Relaxed surfaces of Se7SnBi9La2O2 (Cm)

Miller indices refer to the conventional cell with roughly a = 21.6 Å, b = 4.1 Å, c = 14.3 Å, beta = 106.9°. A slab's termination, or an adsorbate's site, needn't be the most stable one. Unless it was free, the lattice is the bulk crystal's, which may come from another functional.

A (001) slab (9 Bi, 2 La, 2 O, 7 Se and 1 Sn atoms), relaxed in RPBE with the first 9 atoms held:
21
Lattice="4.1558 0 0 -2.0779 10.9132 0 0 0 27.7744" pbc="T T F"
Se 0 10.095 11.175
Se 0 2.853 11.442
Se 2.078 6.378 11.481
Bi 2.078 1.537 13.322
Sn 2.078 8.872 13.331
Bi 0 5.268 13.398
Se 0 0.37 14.932
Se 2.078 3.926 14.956
Se 0 7.681 14.954
Se 2.078 8.669 7.82
O 2.078 1.768 8.756
O 0 5.14 8.767
La 0 0.66 9.267
La 2.078 4.137 9.266
Bi 0 7.528 9.418
Bi 2.077 6.463 17.797
Bi -0.002 2.737 17.989
Bi -0.002 10.119 18.028
Bi -0.003 5.263 19.713
Bi 2.074 8.77 19.807
Bi 2.074 1.605 19.923

A (001) slab with H added as an adsorbate (18 Bi, 1 H, 4 La, 4 O, 14 Se and 2 Sn atoms), relaxed in RPBE with the first 28 atoms held:
43
Lattice="8.3116 0 0 -2.0779 10.9132 0 0 0 27.7744" pbc="T T F"
Bi 2.074 1.605 6.602
Bi 6.23 1.605 6.602
Bi 2.074 8.77 6.718
Bi 6.23 8.77 6.718
Bi -0.003 5.263 6.812
Bi 4.153 5.263 6.812
Bi -0.002 2.737 8.536
Bi 4.154 2.737 8.536
Bi -0.002 10.119 8.497
Bi 4.154 10.119 8.497
Bi 2.077 6.463 8.728
Bi 6.233 6.463 8.728
Se 0 0.37 11.592
Se 4.156 0.37 11.592
Se 2.078 3.926 11.568
Se 6.234 3.926 11.568
Se 0 7.681 11.57
Se 4.156 7.681 11.57
Bi 0 5.268 13.126
Bi 4.156 5.268 13.126
Bi 2.078 1.537 13.203
Bi 6.234 1.537 13.203
Sn 2.078 8.872 13.193
Sn 6.234 8.872 13.193
Se 2.078 6.378 15.043
Se 6.234 6.378 15.043
Se 0 2.853 15.083
Se 4.156 2.853 15.083
Se 0.009 10.203 15.454
Se 4.147 10.181 15.47
Bi 0 7.918 16.93
Bi 4.156 7.896 16.959
La 2.17 4.025 17.268
La 6.141 4.025 17.269
La 0 0.704 17.371
La 4.156 0.701 17.409
O 2.075 1.73 17.843
O 6.237 1.731 17.843
O 4.156 4.485 18.048
O 0 4.721 18.309
Se 2.071 8.774 18.721
Se 6.242 8.783 18.712
H 0.001 5.114 19.197

A (001) slab (18 Bi, 4 La, 4 O, 14 Se and 2 Sn atoms), relaxed in RPBE with the first 28 atoms held:
42
Lattice="8.3116 0 0 -2.0779 10.9132 0 0 0 27.7744" pbc="T T F"
Bi 2.074 1.605 6.602
Bi 6.23 1.605 6.602
Bi 2.074 8.77 6.718
Bi 6.23 8.77 6.718
Bi -0.003 5.263 6.812
Bi 4.153 5.263 6.812
Bi -0.002 2.737 8.536
Bi 4.154 2.737 8.536
Bi -0.002 10.119 8.497
Bi 4.154 10.119 8.497
Bi 2.077 6.463 8.728
Bi 6.233 6.463 8.728
Se 0 0.37 11.592
Se 4.156 0.37 11.592
Se 2.078 3.926 11.568
Se 6.234 3.926 11.568
Se 0 7.681 11.57
Se 4.156 7.681 11.57
Bi 0 5.268 13.126
Bi 4.156 5.268 13.126
Bi 2.078 1.537 13.203
Bi 6.234 1.537 13.203
Sn 2.078 8.872 13.193
Sn 6.234 8.872 13.193
Se 2.078 6.378 15.043
Se 6.234 6.378 15.043
Se 0 2.853 15.083
Se 4.156 2.853 15.083
Se 0.013 10.154 15.289
Se 4.144 10.092 15.381
Bi -0.005 7.412 17.104
Bi 4.151 7.838 17.05
La 0.023 0.658 17.272
La 4.136 0.697 17.305
La 2.116 4.11 17.297
La 6.198 4.091 17.294
O 2.061 1.738 17.799
O 6.258 1.727 17.777
O -0.001 5.252 17.804
O 4.157 4.701 17.92
Se 2.071 8.737 18.698
Se 6.237 8.724 18.699

A (001) slab with OH added as an adsorbate (18 Bi, 1 H, 4 La, 5 O, 14 Se and 2 Sn atoms), relaxed in RPBE with the first 28 atoms held:
44
Lattice="8.3116 0 0 -2.0779 10.9132 0 0 0 27.7744" pbc="T T F"
Bi 2.074 1.605 6.602
Bi 6.23 1.605 6.602
Bi 2.074 8.77 6.718
Bi 6.23 8.77 6.718
Bi -0.003 5.263 6.812
Bi 4.153 5.263 6.812
Bi -0.002 2.737 8.536
Bi 4.154 2.737 8.536
Bi -0.002 10.119 8.497
Bi 4.154 10.119 8.497
Bi 2.077 6.463 8.728
Bi 6.233 6.463 8.728
Se 0 0.37 11.592
Se 4.156 0.37 11.592
Se 2.078 3.926 11.568
Se 6.234 3.926 11.568
Se 0 7.681 11.57
Se 4.156 7.681 11.57
Bi 0 5.268 13.126
Bi 4.156 5.268 13.126
Bi 2.078 1.537 13.203
Bi 6.234 1.537 13.203
Sn 2.078 8.872 13.193
Sn 6.234 8.872 13.193
Se 2.078 6.378 15.043
Se 6.234 6.378 15.043
Se 0 2.853 15.083
Se 4.156 2.853 15.083
Se 0.032 9.984 15.101
Se 4.115 10.06 15.072
La 0.008 0.518 17.111
Bi 4.141 7.497 17.067
Bi 0 7.337 17.183
La 4.159 0.768 17.43
La 2.15 4.022 17.371
La 6.154 4.026 17.388
O 1.915 1.622 17.642
O 6.402 1.623 17.635
O 4.141 5.379 17.68
O 0 5.079 17.838
O 4.165 2.866 18.701
Se 6.244 8.568 18.69
Se 2.058 8.665 18.686
H 4.149 2.962 19.665

A (001) slab (18 Bi, 4 La, 4 O, 14 Se and 2 Sn atoms), relaxed in RPBE with the first 28 atoms held:
42
Lattice="8.3116 0 0 -2.0779 10.9132 0 0 0 27.7744" pbc="T T F"
Bi 2.074 1.605 6.602
Bi 6.23 1.605 6.602
Bi 2.074 8.77 6.718
Bi 6.23 8.77 6.718
Bi -0.003 5.263 6.812
Bi 4.153 5.263 6.812
Bi -0.002 2.737 8.536
Bi 4.154 2.737 8.536
Bi -0.002 10.119 8.497
Bi 4.154 10.119 8.497
Bi 2.077 6.463 8.728
Bi 6.233 6.463 8.728
Se 0 0.37 11.592
Se 4.156 0.37 11.592
Se 2.078 3.926 11.568
Se 6.234 3.926 11.568
Se 0 7.681 11.57
Se 4.156 7.681 11.57
Bi 0 5.268 13.126
Bi 4.156 5.268 13.126
Bi 2.078 1.537 13.203
Bi 6.234 1.537 13.203
Sn 2.078 8.872 13.193
Sn 6.234 8.872 13.193
Se 2.078 6.378 15.043
Se 6.234 6.378 15.043
Se 0 2.853 15.083
Se 4.156 2.853 15.083
Se -0.001 10.099 15.332
Se 4.154 10.104 15.33
Bi -0.001 7.526 17.104
Bi 4.155 7.511 17.102
La -0.001 0.654 17.247
La 4.155 0.655 17.244
La 2.075 4.134 17.251
La 6.235 4.134 17.251
O 2.075 1.767 17.759
O 6.232 1.768 17.76
O 0 5.145 17.75
O 4.154 5.155 17.753
Se 2.078 8.669 18.695
Se 6.233 8.667 18.699

A (001) slab with OH added as an adsorbate (18 Bi, 1 H, 4 La, 5 O, 14 Se and 2 Sn atoms), relaxed in RPBE with the first 28 atoms held:
44
Lattice="8.3116 0 0 -2.0779 10.9132 0 0 0 27.7744" pbc="T T F"
Bi 2.074 1.605 6.602
Bi 6.23 1.605 6.602
Bi 2.074 8.77 6.718
Bi 6.23 8.77 6.718
Bi -0.003 5.263 6.812
Bi 4.153 5.263 6.812
Bi -0.002 2.737 8.536
Bi 4.154 2.737 8.536
Bi -0.002 10.119 8.497
Bi 4.154 10.119 8.497
Bi 2.077 6.463 8.728
Bi 6.233 6.463 8.728
Se 0 0.37 11.592
Se 4.156 0.37 11.592
Se 2.078 3.926 11.568
Se 6.234 3.926 11.568
Se 0 7.681 11.57
Se 4.156 7.681 11.57
Bi 0 5.268 13.126
Bi 4.156 5.268 13.126
Bi 2.078 1.537 13.203
Bi 6.234 1.537 13.203
Sn 2.078 8.872 13.193
Sn 6.234 8.872 13.193
Se 2.078 6.378 15.043
Se 6.234 6.378 15.043
Se 0 2.853 15.083
Se 4.156 2.853 15.083
Se -0.01 9.969 15.035
Se 4.108 10.103 15.085
Bi 4.105 7.798 17.008
La 0.044 0.468 17.115
Bi 0.001 7.224 17.189
La 2.165 3.9 17.406
La 6.188 3.894 17.406
La 4.187 0.895 17.59
O 1.866 1.615 17.721
O 6.517 1.617 17.729
O 0.015 5.071 17.897
O 4.121 5.657 17.98
O 4.185 2.988 18.291
Se 6.226 8.598 18.679
Se 2.053 8.674 18.703
H 4.145 5.813 18.941

A (001) slab with OH added as an adsorbate (18 Bi, 1 H, 4 La, 5 O, 14 Se and 2 Sn atoms), relaxed in RPBE with the first 28 atoms held:
44
Lattice="8.3116 0 0 -2.0779 10.9132 0 0 0 27.7744" pbc="T T F"
Bi 2.074 1.605 6.602
Bi 6.23 1.605 6.602
Bi 2.074 8.77 6.718
Bi 6.23 8.77 6.718
Bi -0.003 5.263 6.812
Bi 4.153 5.263 6.812
Bi -0.002 2.737 8.536
Bi 4.154 2.737 8.536
Bi -0.002 10.119 8.497
Bi 4.154 10.119 8.497
Bi 2.077 6.463 8.728
Bi 6.233 6.463 8.728
Se 0 0.37 11.592
Se 4.156 0.37 11.592
Se 2.078 3.926 11.568
Se 6.234 3.926 11.568
Se 0 7.681 11.57
Se 4.156 7.681 11.57
Bi 0 5.268 13.126
Bi 4.156 5.268 13.126
Bi 2.078 1.537 13.203
Bi 6.234 1.537 13.203
Sn 2.078 8.872 13.193
Sn 6.234 8.872 13.193
Se 2.078 6.378 15.043
Se 6.234 6.378 15.043
Se 0 2.853 15.083
Se 4.156 2.853 15.083
Se 4.176 10.048 15.02
Se 0.046 9.977 15.22
Bi 0.022 7.803 17.047
Bi 4.153 7.446 17.057
La -0.029 0.557 17.158
La 4.132 0.804 17.498
La 2.073 3.991 17.496
La 6.202 4 17.506
O 1.912 1.582 17.678
O 6.35 1.586 17.671
O 4.14 5.435 17.78
O -0.017 4.553 18.055
Se 6.257 8.678 18.677
Se 2.066 8.765 18.683
O 4.136 2.871 18.805
H 4.119 2.96 19.77

A (001) slab (18 Bi, 4 La, 4 O, 14 Se and 2 Sn atoms), relaxed in RPBE with the first 28 atoms held:
42
Lattice="8.3116 0 0 -2.0779 10.9132 0 0 0 27.7744" pbc="T T F"
Bi 2.074 1.605 6.602
Bi 6.23 1.605 6.602
Bi 2.074 8.77 6.718
Bi 6.23 8.77 6.718
Bi -0.003 5.263 6.812
Bi 4.153 5.263 6.812
Bi -0.002 2.737 8.536
Bi 4.154 2.737 8.536
Bi -0.002 10.119 8.497
Bi 4.154 10.119 8.497
Bi 2.077 6.463 8.728
Bi 6.233 6.463 8.728
Se 0 0.37 11.592
Se 4.156 0.37 11.592
Se 2.078 3.926 11.568
Se 6.234 3.926 11.568
Se 0 7.681 11.57
Se 4.156 7.681 11.57
Bi 0 5.268 13.126
Bi 4.156 5.268 13.126
Bi 2.078 1.537 13.203
Bi 6.234 1.537 13.203
Sn 2.078 8.872 13.193
Sn 6.234 8.872 13.193
Se 2.078 6.378 15.043
Se 6.234 6.378 15.043
Se 0 2.853 15.083
Se 4.156 2.853 15.083
Se -0.045 10.068 15.231
Se 4.031 10.211 15.405
Bi 4.052 8.023 17.037
Bi -0.018 7.45 17.066
La 0.059 0.556 17.25
La 2.061 4.023 17.281
La 6.313 4.028 17.293
La 4.204 1.135 17.632
O 1.912 1.763 17.819
O 6.492 1.775 17.841
O 0.031 5.211 17.817
O 4.185 3.565 18.092
Se 6.209 8.669 18.712
Se 2.015 8.859 18.71
